Relaxed surfaces of KV4Mg2Si8O24 (P2)

Miller indices refer to the conventional cell with roughly a = 5.3 Å, b = 9.1 Å, c = 10.1 Å, beta = 99.3°. A slab's termination, or an adsorbate's site, needn't be the most stable one. Unless it was free, the lattice is the bulk crystal's, which may come from another functional.

A (001) slab (2 K, 4 Mg, 48 O, 16 Si and 8 V atoms, net moment 0.2 μB), relaxed in r2SCAN with the first 39 atoms held:
78
Lattice="5.2662 0 0 0 9.1038 0 0 0 33.8879" pbc="T T F"
O 0.871 0.067 12.093
O 3.514 4.621 12.108
O 3.595 1.56 12.249
O 0.943 3.01 12.244
O 0.959 6.111 12.249
O 3.582 7.56 12.245
Si 3.599 1.518 13.872
Si 0.965 3.02 13.863
Si 0.966 6.081 13.866
Si 3.599 7.583 13.869
O 0.955 4.551 14.443
O 3.589 9.102 14.416
O 2.302 2.318 14.453
O 4.898 2.308 14.456
O 2.304 6.785 14.455
O 4.9 6.796 14.456
K 3.621 4.553 16.115
O 2.344 2.308 17.773
O 4.939 2.318 17.777
O 1.02 4.551 17.786
O 2.342 6.796 17.774
O 4.938 6.785 17.775
O 3.653 9.102 17.813
Si 3.643 1.518 18.358
Si 1.011 3.02 18.367
Si 1.009 6.081 18.363
Si 3.642 7.583 18.361
O 3.647 1.56 19.981
O 1.033 3.01 19.985
O 1.016 6.111 19.981
O 3.66 7.56 19.985
O 1.104 0.067 20.137
O 3.728 4.621 20.122
V 2.798 0.002 21.111
V 0.165 1.389 21.111
Mg 2.798 3.119 21.111
V 0.165 4.553 21.111
V 2.798 5.939 21.111
Mg 0.165 7.672 21.111
O 1.34 2.253 7.811
O 3.972 2.263 7.812
O 2.651 4.531 7.836
O 1.338 6.814 7.814
O 3.973 6.805 7.809
O 0.018 9.083 7.836
Si 0.02 1.505 8.347
Si 2.653 6.057 8.345
Si 2.652 3.008 8.356
Si 0.018 7.56 8.356
O 0.024 1.534 9.996
O 2.671 2.996 10.003
O 2.66 6.087 9.994
O 0.034 7.547 10.004
O 2.77 0.061 10.185
O 0.134 4.613 10.19
V 4.461 0.003 11.099
V 1.804 1.388 11.107
Mg 4.437 3.101 11.105
V 1.832 4.558 11.094
V 4.435 5.939 11.108
Mg 1.806 7.654 11.101
O 4.508 0.067 22.131
O 1.895 4.613 22.195
O 1.947 1.567 22.268
O 4.55 3.004 22.254
O 4.579 6.137 22.257
O 1.92 7.568 22.267
Si 4.576 3.012 23.848
Si 1.948 1.512 23.868
Si 4.58 6.107 23.851
Si 1.943 7.605 23.868
O 4.571 4.559 24.448
O 1.937 0.007 24.468
O 0.651 2.324 24.479
O 3.244 2.315 24.489
O 0.649 6.798 24.489
O 3.244 6.805 24.483
K 1.943 4.562 25.306

A (001) slab (4 K, 8 Mg, 96 O, 32 Si and 16 V atoms, net moment 0.2 μB), relaxed in r2SCAN:
156
Lattice="9.1038 0 0 0 10.5324 0 0 0 35.5463" pbc="T T F"
K 4.554 10.498 8.405
O 2.309 1.262 9.434
O 6.793 1.264 9.442
O 2.283 3.918 9.44
O 6.814 3.917 9.437
O 2.278 6.551 9.442
O 6.829 6.551 9.434
O 2.318 9.206 9.442
O 6.792 9.209 9.438
O 4.546 2.54 9.47
O 9.101 5.224 9.457
O 4.556 7.913 9.459
O 0 10.492 9.469
Si 3.012 2.612 10.034
Si 6.078 2.615 10.029
Si 1.517 5.233 10.005
Si 7.581 5.231 10.008
Si 3.025 7.852 10.028
Si 6.089 7.854 10.026
Si 1.514 10.5 10.034
Si 7.59 10.503 10.036
O 6.103 2.594 11.649
O 1.55 5.228 11.637
O 7.561 5.203 11.635
O 3.025 7.844 11.647
O 6.123 7.862 11.642
O 1.56 10.498 11.647
O 2.991 2.577 11.653
O 4.625 10.43 11.741
O 7.566 10.489 11.656
O 0.064 2.513 11.789
O 4.617 5.127 11.817
O 0.07 7.757 11.817
V -0.001 0.814 12.796
Mg 3.115 0.812 12.768
V 5.923 0.815 12.774
V 1.367 3.448 12.767
V 4.55 3.444 12.774
Mg 7.667 3.45 12.773
V 0.007 6.075 12.755
Mg 3.122 6.08 12.779
V 5.956 6.075 12.771
V 1.405 8.711 12.786
V 4.556 8.714 12.774
Mg 7.676 8.706 12.777
O 4.628 7.033 13.749
O 0.063 9.663 13.742
O 4.618 1.727 13.771
O 0.068 4.379 13.763
O 1.551 1.669 13.907
O 7.54 1.681 13.903
O 3.008 4.303 13.901
O 6.116 4.293 13.911
O 1.568 6.92 13.907
O 7.581 6.934 13.903
O 3.015 9.598 13.904
O 6.102 9.568 13.901
Si 1.513 1.661 15.532
Si 7.575 1.659 15.526
Si 3.02 4.29 15.521
Si 6.083 4.29 15.526
Si 1.523 6.922 15.527
Si 7.591 6.92 15.526
Si 3.021 9.563 15.52
Si 6.078 9.557 15.522
O 2.303 0.361 16.115
O 6.795 0.355 16.113
O 9.096 1.67 16.071
O 2.317 2.954 16.114
O 6.781 2.952 16.123
O 4.551 4.301 16.1
O 2.314 5.624 16.116
O 6.799 5.624 16.114
O 0.005 6.934 16.08
O 2.321 8.222 16.107
O 6.787 8.218 16.099
O 4.551 9.568 16.104
K 4.552 1.646 17.778
K 4.552 6.91 17.768
O 2.321 0.335 19.44
O 6.787 0.339 19.447
O 2.314 2.933 19.431
O 6.799 2.933 19.432
O 4.551 4.255 19.447
O 2.317 5.603 19.433
O 6.781 5.605 19.424
O 2.303 8.196 19.432
O 6.795 8.202 19.433
O 4.551 9.521 19.442
O 0.005 1.623 19.467
O 9.096 6.887 19.475
Si 1.523 1.634 20.019
Si 7.591 1.637 20.02
Si 3.02 4.267 20.025
Si 6.083 4.267 20.021
Si 1.513 6.896 20.014
Si 7.575 6.898 20.02
Si 3.021 9.527 20.026
Si 6.078 9.532 20.024
O 1.568 1.637 21.639
O 7.581 1.623 21.644
O 3.008 4.254 21.645
O 6.116 4.264 21.635
O 1.551 6.888 21.639
O 7.54 6.876 21.643
O 3.015 9.491 21.642
O 6.102 9.521 21.646
O 4.628 1.524 21.797
O 0.068 4.178 21.783
O 4.618 6.829 21.776
O 0.063 9.426 21.804
V 0.007 2.482 22.791
Mg 3.122 2.477 22.768
V 5.956 2.482 22.775
V 1.367 5.109 22.779
V 4.55 5.112 22.772
Mg 7.667 5.107 22.773
V -0.001 7.743 22.751
Mg 3.115 7.744 22.778
V 5.923 7.742 22.772
V 1.405 10.378 22.761
V 4.556 10.375 22.772
Mg 7.676 10.383 22.769
O 0.07 0.8 23.73
O 4.617 3.43 23.729
O 0.064 6.044 23.757
O 4.625 8.659 23.806
O 3.025 0.713 23.899
O 6.123 0.694 23.904
O 1.55 3.329 23.909
O 7.561 3.354 23.911
O 2.991 5.98 23.893
O 6.103 5.963 23.897
O 1.56 8.592 23.899
O 7.566 8.6 23.891
Si 3.025 0.705 25.518
Si 6.089 0.703 25.52
Si 1.517 3.324 25.541
Si 7.581 3.326 25.538
Si 3.012 5.945 25.512
Si 6.078 5.942 25.518
Si 1.514 8.589 25.513
Si 7.59 8.587 25.51
O 4.556 0.644 26.087
O 2.278 2.006 26.104
O 6.829 2.006 26.112
O 9.101 3.332 26.089
O 2.283 4.639 26.107
O 6.814 4.64 26.11
O 4.546 6.017 26.076
O 2.309 7.295 26.112
O 6.793 7.292 26.104
O 0 8.597 26.078
O 2.318 9.884 26.105
O 6.792 9.88 26.108
K 4.554 8.592 27.141
